Relaxed structures from a DFT study of Ruddlesden-Popper Sr3Ti2O7; (001) film at -0.5% biaxial strain

They can include metastable forms, forms that only their symmetry keeps from distorting, and reference structures, such as a clean host or a free molecule. Many lattices were held, and may come from another functional. Learned potentials proposed many of the starting structures, and made any amorphous part.

A crystal, started in the Ruddlesden–Popper n = 2 structure (Sr3Ti2O7), relaxed in PBEsol while clamped as a (001) film:
{"group": "I4/mmm", "cell": {"a": 3.867, "c": 20.29}, "sites": [["O", "2a", 0, 0, 0], ["O", "4e", 0, 0, 0.194], ["O", "8g", 0, 0.5, 0.0962], ["Sr", "2b", 0, 0, 0.5], ["Sr", "4e", 0, 0, 0.3155], ["Ti", "4e", 0, 0, 0.0977]]}

A crystal, started in the Ruddlesden–Popper n = 2 structure (Sr3Ti2O7), relaxed in r2SCAN+rVV10 while clamped as a (001) film:
{"group": "I4/mmm", "cell": {"a": 3.871, "c": 20.361}, "sites": [["O", "2a", 0, 0, 0], ["O", "4e", 0, 0, 0.1937], ["O", "8g", 0, 0.5, 0.0961], ["Sr", "2b", 0, 0, 0.5], ["Sr", "4e", 0, 0, 0.3153], ["Ti", "4e", 0, 0, 0.0975]]}

A crystal, started in the Ruddlesden–Popper n = 2 structure (Sr3Ti2O7), relaxed in LDA while clamped as a (001) film:
{"group": "I4/mmm", "cell": {"a": 3.83, "c": 20.096}, "sites": [["O", "2a", 0, 0, 0], ["O", "4e", 0, 0, 0.1943], ["O", "8g", 0, 0.5, 0.0962], ["Sr", "2b", 0, 0, 0.5], ["Sr", "4e", 0, 0, 0.3155], ["Ti", "4e", 0, 0, 0.0977]]}
